Relaxed point defects in Cu2WO4 (P-1)

Each is one defect in a periodic cell, named by the atoms that it adds and removes. Nearby atoms may have rearranged, and its site needn't be the most stable one. Unless it was free, the lattice is the bulk crystal's, which may come from another functional.

O in place of one Cu atom (Cu23O49W12, charge -1), loosely relaxed in r2SCAN:
84
Lattice="-6.2217 7.9201 -0.0432 -4.7651 -5.0426 -7.5577 -6.5967 -2.7615 7.6151" pbc="T T T"
W -7.088 -2.773 -5.833
O -9.494 0.752 -5.801
O -12.718 1.443 -5.068
Cu -10.48 3.761 -4.985
O -7.947 -1.552 -4.925
O -5.952 -3.519 -4.553
Cu -9.869 -0.569 -4.582
Cu -11.365 1.469 -3.809
Cu -6.949 3.528 -3.072
Cu -6.554 -4.388 -3.009
O -10.434 -1.478 -3.048
O -4.653 -1.481 -3.03
Cu -12.143 -0.899 -2.628
Cu -6.36 -0.916 -2.589
O -8.764 4.607 -2.638
O -8.313 -3.282 -2.525
O -10.03 1.5 -2.533
O -4.29 1.506 -2.539
O -13.897 -0.496 -2.243
O -8.1 -0.49 -2.143
O -2.316 -0.499 -2.118
O -13.14 2.153 -1.872
O -7.383 2.18 -1.881
W -9.348 -2.16 -1.675
W -3.497 -2.153 -1.716
W -14.516 1.117 -1.41
W -8.733 1.147 -1.368
W -2.99 1.125 -1.391
O -10.615 -3.2 -0.96
O -5.162 4.586 -0.993
O -4.777 -3.179 -0.932
O -15.633 -0.423 -0.469
O -9.925 -0.395 -0.39
Cu -12.307 -2.861 -0.329
Cu -6.424 -2.658 -0.282
O -4.13 -0.408 -0.343
Cu -6.81 5.148 -0.326
O -14.037 -2.238 -0.075
O -8.583 5.724 -0.069
O -9.001 -5.636 0.042
O -8.19 -2.157 -0.008
Cu -11.682 0.109 0.018
O -0.424 0.23 -0.025
O -9.393 2.331 0.046
Cu -5.887 0.078 0.067
O -3.531 2.293 0.091
Cu -10.9 -5.788 0.193
Cu -11.156 2.845 0.339
O -1.859 0.507 0.372
O -13.453 0.555 0.386
O -7.66 0.564 0.421
Cu -5.28 2.811 0.384
O -12.366 -4.66 0.92
O -12.831 3.372 0.926
O -6.958 3.346 0.951
W -14.723 -0.999 1.29
W -3.049 -1.067 1.394
W -8.851 -0.979 1.394
W -14.112 2.308 1.655
W -8.234 2.3 1.709
O -4.411 -2.07 1.913
O -10.221 -1.984 1.893
O -15.326 0.636 2.124
O -3.595 0.614 2.184
O -9.483 0.667 2.184
O -13.414 -1.376 2.442
O -8.936 -4.502 2.541
O -7.565 -1.342 2.574
Cu -5.375 1.029 2.571
Cu -11.253 1.079 2.58
O -9.234 3.444 2.563
Cu -10.622 -3.383 3.028
O -7.088 1.612 3.029
O -12.963 1.651 2.999
Cu -11.03 4.482 3.055
Cu -12.127 -1.319 3.726
Cu -6.217 -1.291 3.83
Cu -7.773 0.775 4.586
O -11.698 3.701 4.634
O -9.532 1.843 4.927
O -4.831 -1.345 5.037
O -8.22 -0.633 5.701
Cu -13.118 4.462 5.757
W -10.532 2.935 5.873

O in place of one Cu atom (Cu23O49W12, charge -3), loosely relaxed in r2SCAN:
84
Lattice="-6.2217 7.9201 -0.0432 -4.7651 -5.0426 -7.5577 -6.5967 -2.7615 7.6151" pbc="T T T"
W -6.992 -2.381 -5.676
O -9.372 0.92 -5.608
O -8.718 -1.861 -5.427
Cu -4.254 -3.949 -5.054
O -12.554 1.487 -5.051
O -6.413 -0.991 -4.707
O -5.981 -3.546 -4.584
Cu -9.886 -0.472 -4.512
Cu -11.261 1.541 -3.75
Cu -6.574 -4.361 -3.027
O -10.516 -1.371 -2.985
Cu -6.925 3.583 -2.997
O -4.678 -1.715 -2.818
O -8.415 -3.219 -2.661
O -4.145 1.15 -2.692
Cu -6.373 -1.017 -2.592
O -8.781 4.395 -2.567
Cu -12.208 -0.789 -2.537
O -9.968 1.578 -2.44
O -2.231 -0.778 -2.134
O -8.116 -0.485 -2.144
O -13.969 -0.38 -2.147
O -7.275 2.141 -1.854
O -13.254 2.279 -1.846
W -9.363 -2.108 -1.698
W -3.477 -2.313 -1.634
W -2.893 0.977 -1.439
W -8.648 1.162 -1.31
W -14.604 1.252 -1.324
O -10.64 -3.161 -0.984
O -5.087 4.719 -0.942
O -4.737 -3.301 -0.698
O -4.046 -0.527 -0.366
O -9.927 -0.36 -0.361
O -15.758 -0.305 -0.379
Cu -6.785 5.143 -0.375
Cu -12.285 -2.634 -0.335
Cu -6.429 -2.629 -0.285
O -3.514 2.158 -0.175
O -8.237 -2.195 -0.03
O -14.019 -2.054 0.016
Cu -5.82 -0.02 0.047
Cu -11.698 0.15 0.012
O -8.536 5.586 0.011
O -9.024 -5.494 0.145
O -9.301 2.325 0.12
O -1.734 0.342 0.288
Cu -10.856 -5.188 0.361
O -7.605 0.501 0.433
O -13.476 0.651 0.389
Cu -5.211 2.657 0.367
Cu -11.075 2.86 0.408
O -12.6 -4.582 0.491
O -6.855 3.276 0.955
O -12.762 3.42 0.984
W -8.889 -1.013 1.405
W -2.873 -0.972 1.395
W -14.621 -0.841 1.425
W -8.123 2.272 1.761
W -14.056 2.419 1.764
O -10.304 -1.912 1.931
O -4.245 -1.993 1.958
O -3.496 0.625 2.17
O -9.417 0.664 2.229
O -15.292 0.795 2.204
O -7.59 -1.442 2.545
O -13.284 -1.108 2.536
Cu -11.198 1.145 2.522
Cu -5.245 1.034 2.615
O -8.749 -4.351 2.695
O -9.044 3.438 2.675
Cu -10.933 4.567 3.045
O -6.979 1.556 3.063
O -12.898 1.685 3.057
Cu -11.742 -2.122 3.325
Cu -6.266 -1.366 3.842
Cu -7.715 0.657 4.554
O -11.533 3.63 4.552
Cu -13.281 4.086 5.002
O -4.922 -1.268 5.119
O -9.384 1.847 5.087
O -8.081 -0.873 5.535
W -10.415 2.991 5.919
Cu -12.793 5.113 7.516

O in place of one W atom (Cu24O49W11, charge -2), loosely relaxed in r2SCAN:
84
Lattice="-6.2217 7.9201 -0.0432 -4.7651 -5.0426 -7.5577 -6.5967 -2.7615 7.6151" pbc="T T T"
Cu -10.967 2.827 -7.574
W -7.038 -2.89 -5.758
O -9.399 0.681 -5.708
O -12.701 1.381 -5.041
O -7.985 -1.662 -4.922
Cu -10.48 3.758 -4.946
O -5.963 -3.623 -4.417
Cu -8.763 -0.14 -3.981
Cu -11.194 1.425 -4.004
Cu -12.377 -1.288 -3.505
O -9.447 1.573 -3.388
Cu -7.133 3.467 -3.16
O -4.684 -1.459 -2.941
Cu -6.97 -4.046 -2.798
O -10.719 -1.175 -2.755
O -8.792 4.662 -2.688
O -8.677 -3.267 -2.474
Cu -6.386 -0.941 -2.439
O -4.185 1.502 -2.423
O -8.156 -0.673 -2.269
O -13.943 -0.592 -2.165
O -2.261 -0.547 -2.146
O -9.072 1.971 -2.033
O -13.131 2.091 -2.011
O -7.691 2.145 -1.995
W -3.537 -2.192 -1.66
W -9.532 -1.935 -1.612
W -14.479 1.079 -1.463
W -2.848 1.09 -1.322
O -4.824 -3.247 -0.952
O -5.152 4.643 -0.957
O -10.684 -3.187 -0.798
Cu -6.518 -2.708 -0.413
O -15.791 -0.419 -0.391
Cu -12.328 -2.616 -0.315
O -4.082 -0.448 -0.344
Cu -6.824 5.117 -0.336
O -9.997 -0.531 -0.175
O -8.584 5.666 -0.076
O -8.982 -5.637 -0.028
O -14.078 -2.205 -0.041
O -8.214 -2.139 0.024
Cu -11.686 0.111 0.133
Cu -5.874 0.051 0.081
O -3.434 2.244 0.132
Cu -10.736 -5.011 0.184
O -1.758 0.437 0.448
O -13.49 0.555 0.36
O -9.474 2.524 0.361
Cu -5.177 2.714 0.446
Cu -11.217 2.881 0.454
O -7.551 0.495 0.74
O -6.871 3.27 0.812
O -12.901 3.409 0.92
O -12.333 -4.7 1.09
W -14.696 -1.001 1.337
W -3.014 -1.088 1.412
W -8.861 -0.995 1.455
W -8.172 2.22 1.534
W -14.149 2.307 1.628
O -4.354 -2.141 1.898
O -10.238 -1.971 2.054
O -15.343 0.643 2.105
O -3.598 0.546 2.237
O -9.458 0.647 2.293
O -8.988 -4.541 2.54
O -13.349 -1.28 2.484
O -7.576 -1.501 2.622
Cu -11.235 1.116 2.616
Cu -5.34 1.051 2.719
O -8.955 3.405 2.752
Cu -10.837 4.253 2.917
O -12.997 1.642 2.973
Cu -10.66 -3.323 3.175
O -7.006 1.701 3.15
Cu -6.172 -1.394 3.772
Cu -12.064 -1.232 3.84
O -11.62 3.563 4.521
Cu -7.619 0.681 4.567
O -4.798 -1.436 4.981
O -9.538 1.683 5.012
Cu -13.316 4.17 5
O -8.089 -0.664 5.754
W -10.481 2.883 5.845

O in place of one W atom (Cu24O49W11, charge -4), loosely relaxed in r2SCAN:
84
Lattice="-6.2217 7.9201 -0.0432 -4.7651 -5.0426 -7.5577 -6.5967 -2.7615 7.6151" pbc="T T T"
W -7.079 -2.831 -5.755
O -9.467 0.642 -5.667
O -7.985 -1.664 -4.797
Cu -10.359 3.797 -4.816
O -5.914 -3.617 -4.525
Cu -9.887 -0.727 -4.469
Cu -11.543 1.442 -3.76
O -5.122 -0.681 -3.745
O -10.543 -1.607 -2.923
O -9.22 4.13 -2.924
Cu -7.345 3.821 -2.785
O -3.671 -2.602 -2.667
Cu -6.437 -3.819 -2.635
Cu -6.484 -0.908 -2.627
Cu -12.241 -0.979 -2.503
O -10.199 1.323 -2.497
O -9.638 -6.287 -2.382
O -8.423 -3.43 -2.432
O -14.004 -0.481 -2.162
O -8.234 -0.619 -2.078
O -7.528 2.037 -1.995
O -13.153 2.084 -1.932
W -9.402 -2.259 -1.569
W -8.846 1.052 -1.357
W -2.911 1.229 -1.385
O -5.212 -3.361 -1.257
W -14.541 1.203 -1.311
O -5.264 4.707 -1.133
O -10.653 -3.276 -0.764
Cu -6.96 5.242 -0.711
Cu -6.359 -2.227 -0.478
O -15.803 -0.366 -0.365
Cu -12.423 -2.94 -0.294
O -9.965 -0.51 -0.279
O -4.063 -0.084 -0.334
O -14.154 -2.25 -0.129
Cu -11.013 3.299 -0.064
O -8.542 5.764 -0.061
Cu -5.856 0.225 -0.032
Cu -11.344 -7.727 0.079
O -8.176 -2.228 0.052
Cu -11.731 -0.125 0.061
O -9.435 2.239 0.068
O -8.822 -5.567 0.212
O -3.443 2.478 0.162
O -13.445 0.469 0.418
O -7.67 0.526 0.387
O -1.752 0.546 0.403
Cu -5.219 2.883 0.443
Cu -10.615 -5.161 0.62
O -6.957 3.279 0.886
O -12.331 -4.615 1.073
W -3.013 -1.035 1.202
O -12.395 2.998 1.19
W -14.741 -1.087 1.36
W -8.804 -1.062 1.466
O -4.477 -1.965 1.718
W -8.234 2.266 1.665
W -13.781 2.08 1.81
O -10.098 -2.05 2.091
O -15.24 0.557 2.178
O -9.404 0.612 2.217
O -3.576 0.671 2.203
O -13.361 -1.433 2.408
O -9.247 3.416 2.505
O -8.053 6.543 2.485
O -7.448 -1.363 2.579
Cu -5.337 1.084 2.553
O -8.481 -4.579 2.718
Cu -11.055 4.599 2.902
Cu -11.081 0.841 3.003
O -7.068 1.616 3.005
O -12.854 1.324 3.245
Cu -10.079 -4.107 3.535
Cu -11.881 -1.532 3.597
Cu -6.145 -1.276 3.859
O -11.645 3.729 4.471
Cu -7.628 0.749 4.563
O -9.664 1.82 4.794
Cu -7.12 -3.575 4.929
O -10.788 -0.985 5.112
O -8.75 -2.866 5.246
W -10.528 2.966 5.781
O -8.156 -0.338 5.928

O in place of one W atom (Cu24O49W11, charge -6), loosely relaxed in r2SCAN:
84
Lattice="-6.2217 7.9201 -0.0432 -4.7651 -5.0426 -7.5577 -6.5967 -2.7615 7.6151" pbc="T T T"
W -7.057 -2.826 -5.73
O -9.488 0.645 -5.699
O -12.822 1.513 -5.038
O -7.982 -1.659 -4.794
Cu -10.327 3.798 -4.635
O -5.91 -3.611 -4.496
Cu -9.913 -0.72 -4.509
Cu -11.525 1.444 -3.753
O -5.157 -0.655 -3.748
O -10.541 -1.583 -2.942
O -9.147 4.093 -2.935
Cu -7.259 3.819 -2.736
Cu -6.394 -3.803 -2.589
O -3.499 -2.559 -2.638
O -8.44 -3.445 -2.468
Cu -12.249 -0.984 -2.515
Cu -6.423 -0.953 -2.533
O -10.147 1.319 -2.533
O -9.671 -6.301 -2.392
O -14.02 -0.495 -2.192
O -8.209 -0.644 -2.076
O -13.162 2.049 -1.966
O -7.456 1.994 -2.018
W -9.386 -2.248 -1.597
W -8.808 1.049 -1.375
W -2.91 1.249 -1.363
W -14.556 1.187 -1.33
O -5.188 -3.509 -1.158
O -5.28 4.669 -1.161
O -10.667 -3.252 -0.795
Cu -6.959 5.249 -0.732
Cu -6.393 -2.4 -0.445
O -15.808 -0.378 -0.398
Cu -12.432 -2.932 -0.333
O -9.973 -0.47 -0.308
O -4.049 -0.085 -0.312
O -14.172 -2.282 -0.15
Cu -11.73 -0.039 0.027
Cu -5.859 0.147 -0.019
O -9.364 2.298 0.007
O -8.514 5.774 -0.017
Cu -11.339 -7.734 0.065
O -8.206 -2.239 0.055
Cu -11.068 3.128 0.083
O -8.842 -5.556 0.181
O -3.431 2.482 0.181
O -13.463 0.494 0.399
O -7.665 0.515 0.382
O -1.734 0.557 0.428
Cu -5.198 2.921 0.449
Cu -10.62 -5.136 0.61
O -6.929 3.288 0.901
O -12.327 -4.6 1.085
W -3.012 -1.027 1.225
W -14.732 -1.096 1.328
O -12.445 3.065 1.315
W -8.827 -1.033 1.435
O -4.474 -1.955 1.745
W -8.239 2.292 1.657
W -13.862 2.096 1.823
O -10.169 -1.968 2.052
O -15.268 0.539 2.143
O -9.415 0.665 2.181
O -3.57 0.682 2.216
O -13.334 -1.425 2.357
Cu -5.331 1.114 2.548
O -9.206 3.469 2.513
O -7.502 -1.35 2.594
O -8.541 -4.54 2.713
Cu -11.112 0.884 2.917
Cu -11.116 4.599 2.894
O -7.064 1.622 2.994
O -12.883 1.293 3.213
Cu -10.122 -4.11 3.52
Cu -11.847 -1.494 3.576
Cu -6.196 -1.288 3.873
O -11.696 3.692 4.444
Cu -7.626 0.766 4.561
O -9.658 1.795 4.753
Cu -7.17 -3.646 4.918
O -10.786 -0.976 5.131
O -8.741 -2.834 5.276
W -10.519 2.944 5.744
O -8.151 -0.313 5.94

O in place of one W atom (Cu24O49W11, charge -3, atomic moments summing to 1 μB), loosely relaxed in r2SCAN:
84
Lattice="-6.2217 7.9201 -0.0432 -4.7651 -5.0426 -7.5577 -6.5967 -2.7615 7.6151" pbc="T T T"
Cu -10.968 2.833 -7.561
W -7.045 -2.894 -5.745
O -9.407 0.676 -5.731
O -12.691 1.38 -5.05
O -7.983 -1.664 -4.906
Cu -10.468 3.754 -4.929
O -5.956 -3.624 -4.412
Cu -8.764 -0.131 -3.982
Cu -11.189 1.441 -4.003
Cu -12.358 -1.138 -3.517
O -9.433 1.585 -3.402
Cu -7.088 3.47 -3.192
O -4.695 -1.442 -2.937
Cu -6.977 -4.056 -2.807
O -10.701 -1.186 -2.773
O -8.849 4.656 -2.735
O -8.682 -3.268 -2.495
Cu -6.383 -0.902 -2.431
O -4.188 1.496 -2.418
O -8.155 -0.665 -2.251
O -13.971 -0.577 -2.162
O -2.266 -0.554 -2.138
O -9.042 1.997 -2.032
O -13.148 2.094 -2.008
O -7.637 2.156 -2.016
W -3.546 -2.202 -1.671
W -9.522 -1.925 -1.624
W -14.502 1.088 -1.459
W -2.862 1.079 -1.309
O -4.833 -3.252 -0.954
O -5.147 4.652 -0.958
O -10.676 -3.185 -0.807
Cu -6.519 -2.706 -0.409
Cu -12.313 -2.573 -0.364
O -15.801 -0.411 -0.39
Cu -6.836 5.092 -0.358
O -4.086 -0.445 -0.331
O -10.011 -0.534 -0.177
O -14.069 -2.194 -0.056
O -8.59 5.654 -0.087
O -8.998 -5.626 -0.025
O -8.22 -2.149 0.022
Cu -5.879 0.05 0.084
Cu -11.694 0.122 0.129
O -3.437 2.242 0.144
Cu -10.75 -4.992 0.185
O -13.502 0.558 0.357
O -9.45 2.508 0.395
O -1.758 0.433 0.458
Cu -5.183 2.701 0.458
Cu -11.192 2.863 0.474
O -7.562 0.482 0.734
O -6.861 3.283 0.835
O -12.89 3.396 0.898
O -12.34 -4.707 1.104
W -14.705 -1.002 1.335
W -3.008 -1.098 1.404
W -8.866 -0.991 1.446
W -8.141 2.218 1.577
W -14.15 2.316 1.623
O -4.345 -2.155 1.9
O -10.246 -1.966 2.048
O -15.334 0.649 2.103
O -3.583 0.531 2.249
O -9.46 0.637 2.309
O -8.977 -4.521 2.536
O -13.36 -1.312 2.471
O -7.588 -1.526 2.617
Cu -11.232 1.112 2.624
Cu -5.329 1 2.723
O -8.928 3.41 2.773
Cu -10.822 4.236 2.916
O -12.99 1.662 2.959
O -7.001 1.625 3.145
Cu -10.671 -3.318 3.174
Cu -6.197 -1.403 3.778
Cu -12.084 -1.237 3.849
O -11.627 3.565 4.519
Cu -7.616 0.654 4.592
O -4.824 -1.431 4.986
O -9.541 1.683 5.002
Cu -13.323 4.157 5.013
O -8.099 -0.675 5.778
W -10.476 2.882 5.839

O in place of one W atom (Cu24O49W11, charge -5, atomic moments summing to 0.9 μB), loosely relaxed in r2SCAN:
84
Lattice="-6.2217 7.9201 -0.0432 -4.7651 -5.0426 -7.5577 -6.5967 -2.7615 7.6151" pbc="T T T"
W -7.064 -2.824 -5.747
O -9.495 0.674 -5.677
O -12.824 1.518 -5.047
O -8.006 -1.661 -4.816
Cu -10.313 3.87 -4.606
O -5.912 -3.603 -4.515
Cu -9.882 -0.719 -4.497
O -5.158 -0.709 -3.797
Cu -11.54 1.45 -3.748
O -10.556 -1.589 -2.945
O -9.128 4.136 -2.881
Cu -7.268 3.736 -2.765
O -3.388 -2.47 -2.678
Cu -6.47 -3.77 -2.624
Cu -6.434 -0.99 -2.576
O -8.466 -3.445 -2.47
Cu -12.252 -0.962 -2.513
O -10.168 1.309 -2.523
O -9.646 -6.28 -2.396
O -14.017 -0.479 -2.167
O -8.219 -0.65 -2.076
O -7.494 1.991 -1.974
O -13.157 2.068 -1.949
W -9.419 -2.258 -1.594
W -8.837 1.022 -1.356
W -2.918 1.248 -1.373
O -5.182 -3.385 -1.287
W -14.556 1.212 -1.314
O -5.267 4.706 -1.135
O -10.683 -3.264 -0.792
Cu -6.964 5.235 -0.716
Cu -6.402 -2.386 -0.452
O -15.818 -0.342 -0.373
Cu -12.445 -2.928 -0.293
O -9.978 -0.513 -0.291
O -4.053 -0.084 -0.321
O -14.173 -2.239 -0.124
O -8.213 -2.263 0.048
Cu -5.865 0.144 -0.02
Cu -11.044 3.293 -0.048
O -8.52 5.775 -0.025
Cu -11.351 -7.707 0.074
Cu -11.739 -0.114 0.054
O -9.435 2.238 0.052
O -8.814 -5.539 0.195
O -3.448 2.484 0.17
O -13.452 0.483 0.408
O -7.677 0.49 0.388
O -1.749 0.567 0.423
Cu -5.226 2.875 0.443
Cu -10.593 -5.112 0.664
O -6.965 3.258 0.877
O -12.331 -4.596 1.074
W -3.017 -1.025 1.221
O -12.342 2.993 1.266
W -14.759 -1.054 1.36
W -8.815 -1.076 1.451
W -8.257 2.255 1.647
O -4.474 -1.958 1.746
W -13.773 2.088 1.811
O -10.13 -2.048 2.069
O -15.259 0.583 2.174
O -9.414 0.604 2.204
O -3.576 0.682 2.211
O -13.383 -1.408 2.413
Cu -5.343 1.08 2.544
O -9.245 3.417 2.504
O -7.473 -1.39 2.582
O -8.453 -4.532 2.671
Cu -11.071 4.568 2.886
Cu -11.094 0.81 2.983
O -7.078 1.6 2.985
O -12.854 1.319 3.246
Cu -10.104 -4.101 3.399
Cu -11.911 -1.544 3.625
Cu -6.156 -1.286 3.85
Cu -7.649 0.729 4.531
O -11.655 3.716 4.469
O -9.68 1.817 4.78
Cu -7.116 -3.565 4.923
O -10.801 -0.992 5.119
O -8.713 -2.815 5.269
W -10.526 2.967 5.781
O -8.178 -0.292 5.941

Cu in place of one O atom (Cu25O47W12, charge +1), loosely relaxed in r2SCAN:
84
Lattice="-6.2217 7.9201 -0.0432 -4.7651 -5.0426 -7.5577 -6.5967 -2.7615 7.6151" pbc="T T T"
W -7.205 -2.776 -5.957
O -9.498 0.761 -5.73
Cu -10.494 3.746 -5.192
O -12.702 1.465 -5.079
O -8.094 -1.637 -4.991
O -6.028 -3.662 -4.675
Cu -9.911 -0.585 -4.518
Cu -5.48 1.307 -3.834
Cu -11.383 1.422 -3.778
Cu -5.196 -2.396 -3.586
Cu -6.961 3.489 -3.069
Cu -6.706 -4.426 -3.039
O -10.483 -1.469 -2.966
Cu -12.213 -0.923 -2.558
O -8.822 4.571 -2.649
O -8.372 -3.306 -2.532
O -10.03 1.445 -2.514
O -4.184 1.509 -2.535
Cu -6.13 -0.744 -2.326
O -2.321 -0.547 -2.275
O -13.983 -0.501 -2.173
O -8.069 -0.541 -2.094
O -13.186 2.127 -1.855
O -7.381 2.136 -1.89
W -3.492 -2.182 -1.685
W -9.354 -2.161 -1.646
W -14.574 1.138 -1.351
W -8.722 1.102 -1.354
W -2.864 1.112 -1.408
O -4.804 -3.185 -0.957
O -5.158 4.624 -1.003
O -10.636 -3.202 -0.888
Cu -6.457 -2.655 -0.368
Cu -12.312 -2.644 -0.351
O -15.805 -0.382 -0.395
O -4.095 -0.408 -0.425
Cu -6.794 5.217 -0.375
O -9.933 -0.436 -0.322
O -14.084 -2.179 -0.053
O -8.55 5.738 -0.116
O -8.218 -2.206 0.035
Cu -11.715 0.044 0.046
O -9.388 2.297 0.039
O -3.549 2.312 -0.011
O -9.006 -5.592 0.107
Cu -5.851 0.095 0.056
O -1.804 0.488 0.32
Cu -11.147 2.773 0.331
Cu -5.326 2.799 0.264
Cu -10.768 -5.059 0.373
O -13.498 0.528 0.405
O -7.637 0.548 0.424
O -12.791 3.343 0.928
O -6.965 3.367 0.911
O -12.445 -4.576 0.976
W -14.71 -1.009 1.372
W -3 -1.024 1.357
W -8.871 -1.023 1.453
W -14.054 2.304 1.705
W -8.204 2.293 1.681
O -4.359 -2.041 1.855
O -10.158 -2.033 2.143
O -3.624 0.623 2.138
O -15.292 0.648 2.176
O -9.444 0.644 2.207
O -13.421 -1.415 2.523
O -7.501 -1.343 2.541
O -9.229 3.415 2.541
Cu -11.211 1.051 2.589
Cu -5.373 1.054 2.58
O -8.781 -4.462 2.66
O -12.922 1.605 3.021
O -7.064 1.651 3.02
Cu -10.983 4.497 2.986
Cu -10.369 -3.454 3.524
Cu -6.183 -1.321 3.813
O -11.628 3.63 4.534
Cu -7.694 0.769 4.551
Cu -7.125 -3.733 4.993
O -9.508 1.786 4.966
O -4.873 -1.323 5.093
O -8.103 -0.642 5.682
W -10.496 2.922 5.846
Cu -6.61 -2.764 7.54

Cu in place of one O atom (Cu25O47W12, charge +3), loosely relaxed in r2SCAN:
84
Lattice="-6.2217 7.9201 -0.0432 -4.7651 -5.0426 -7.5577 -6.5967 -2.7615 7.6151" pbc="T T T"
W -7.024 -2.727 -5.805
O -9.393 0.725 -5.704
Cu -10.401 3.761 -5.12
O -12.718 1.315 -4.934
O -7.841 -1.563 -4.82
O -5.875 -3.59 -4.611
Cu -9.896 -0.521 -4.457
Cu -5.434 1.286 -3.803
Cu -11.4 1.446 -3.64
O -4.64 -1.648 -3.1
Cu -6.862 3.34 -3.144
Cu -6.566 -4.347 -3.018
O -10.485 -1.456 -2.957
Cu -6.354 -1.058 -2.663
O -8.753 4.369 -2.713
O -8.375 -3.332 -2.567
Cu -12.235 -0.966 -2.512
O -9.964 1.501 -2.505
O -9.643 -6.319 -2.425
O -14.016 -0.492 -2.213
O -4.423 1.305 -2.174
O -8.078 -0.57 -2.147
O -2.456 -0.57 -2.11
O -13.155 2.146 -1.922
O -7.266 2.05 -1.88
W -3.501 -2.386 -1.829
W -9.345 -2.196 -1.664
W -8.693 1.074 -1.366
W -14.529 1.16 -1.378
W -2.786 1.159 -1.359
O -4.794 -3.376 -1.056
O -5.324 4.754 -0.991
O -10.643 -3.205 -0.908
Cu -5.818 0.797 -0.877
Cu -6.445 -2.879 -0.358
Cu -12.352 -2.687 -0.425
O -15.801 -0.368 -0.403
Cu -7.008 5.25 -0.374
O -9.849 -0.404 -0.342
O -14.12 -2.197 -0.135
O -8.806 5.764 -0.098
O -8.17 -2.231 -0.011
Cu -11.651 0.074 0.011
O -9.27 2.27 0.045
O -8.921 -5.589 0.107
O -3.396 2.336 0.075
Cu -10.684 -5.07 0.338
O -1.861 0.39 0.306
O -13.45 0.509 0.354
O -7.425 0.498 0.399
Cu -11.058 2.71 0.365
Cu -5.128 3.011 0.354
O -6.873 3.379 0.906
O -12.324 -4.541 0.988
Cu -5.905 -0.715 1.03
O -12.706 3.31 0.954
W -14.631 -1.045 1.34
W -8.803 -1.02 1.394
W -2.879 -1.007 1.468
W -13.989 2.261 1.712
W -8.118 2.333 1.698
O -4.472 -1.815 1.819
O -10.134 -2.014 1.986
O -15.226 0.609 2.148
O -9.328 0.648 2.168
O -3.506 0.649 2.183
O -13.293 -1.431 2.44
O -7.435 -1.371 2.519
O -9.159 3.487 2.505
Cu -11.116 1.028 2.551
O -8.74 -4.531 2.668
Cu -5.232 1.157 2.679
Cu -10.909 4.527 2.914
Cu -10.554 -3.469 3.031
O -12.839 1.54 3.004
O -6.973 1.679 3.023
Cu -6.23 -1.319 3.917
O -11.731 3.77 4.496
Cu -7.938 1.123 4.575
O -9.72 1.825 4.934
Cu -7.254 -3.701 5.044
O -8.226 -0.58 5.444
W -10.651 3.018 5.826
Cu -12.83 5.126 7.517

Cu in place of one O atom (Cu25O47W12, charge -1), loosely relaxed in r2SCAN:
84
Lattice="-6.2217 7.9201 -0.0432 -4.7651 -5.0426 -7.5577 -6.5967 -2.7615 7.6151" pbc="T T T"
W -7.103 -2.755 -5.878
O -9.495 0.773 -5.713
O -12.691 1.492 -5.065
O -8.061 -1.596 -4.991
Cu -4.226 -4.012 -4.909
O -5.981 -3.442 -4.563
Cu -9.896 -0.617 -4.541
Cu -11.321 1.411 -3.85
Cu -5.551 1.392 -3.746
Cu -6.447 -4.374 -2.987
O -4.55 -1.584 -3.017
O -10.468 -1.519 -2.993
Cu -7.766 4.155 -2.84
Cu -12.197 -0.944 -2.571
Cu -10.063 3.349 -2.607
O -8.324 -3.324 -2.526
Cu -6.243 -1.003 -2.526
O -10.004 1.397 -2.512
O -4.199 1.501 -2.509
O -8.035 -0.573 -2.186
O -13.964 -0.478 -2.192
O -2.312 -0.526 -2.176
O -7.343 2.134 -2.086
O -13.17 2.165 -1.872
W -3.351 -2.279 -1.748
W -9.337 -2.201 -1.659
W -8.575 1.068 -1.4
W -2.883 1.1 -1.371
W -14.548 1.159 -1.37
O -10.606 -3.244 -0.91
O -5.163 4.665 -0.948
O -4.645 -3.267 -0.841
Cu -7.005 5.011 -0.706
O -9.893 -0.469 -0.401
O -15.792 -0.376 -0.409
Cu -12.3 -2.708 -0.35
Cu -6.319 -2.62 -0.348
O -4.077 -0.322 -0.323
O -14.058 -2.178 -0.035
O -8.122 -2.197 -0.031
Cu -11.68 0.03 -0.026
Cu -5.83 0.113 0.025
O -9.329 2.267 -0.025
O -3.489 2.343 0.034
O -8.622 5.743 -0.024
Cu -11.334 -7.744 0.059
O -8.956 -5.601 0.103
Cu -11.093 2.739 0.325
Cu -5.257 2.866 0.328
Cu -10.722 -5.107 0.414
O -13.46 0.512 0.389
O -7.615 0.536 0.362
O -1.76 0.524 0.391
O -6.959 3.339 0.907
O -12.385 -4.509 0.976
O -12.724 3.266 0.98
W -14.699 -1.016 1.367
W -8.838 -1.017 1.369
W -3.017 -0.996 1.383
W -14 2.236 1.738
W -8.233 2.299 1.664
O -10.159 -2.069 1.899
O -4.382 -1.989 1.953
O -15.315 0.646 2.124
O -9.478 0.632 2.14
O -3.594 0.68 2.189
O -7.524 -1.342 2.526
O -9.244 3.43 2.521
O -8.737 -4.495 2.646
O -13.427 -1.384 2.551
Cu -11.259 0.985 2.624
Cu -5.369 1.086 2.56
O -7.096 1.624 2.99
Cu -11.037 4.525 3.044
Cu -10.605 -3.415 3.079
O -13 1.479 3.114
Cu -6.196 -1.296 3.811
Cu -7.711 0.746 4.544
O -11.672 3.579 4.534
Cu -13.505 3.815 4.893
O -9.498 1.804 4.98
O -4.861 -1.308 5.087
O -8.102 -0.657 5.698
W -10.512 2.935 5.855
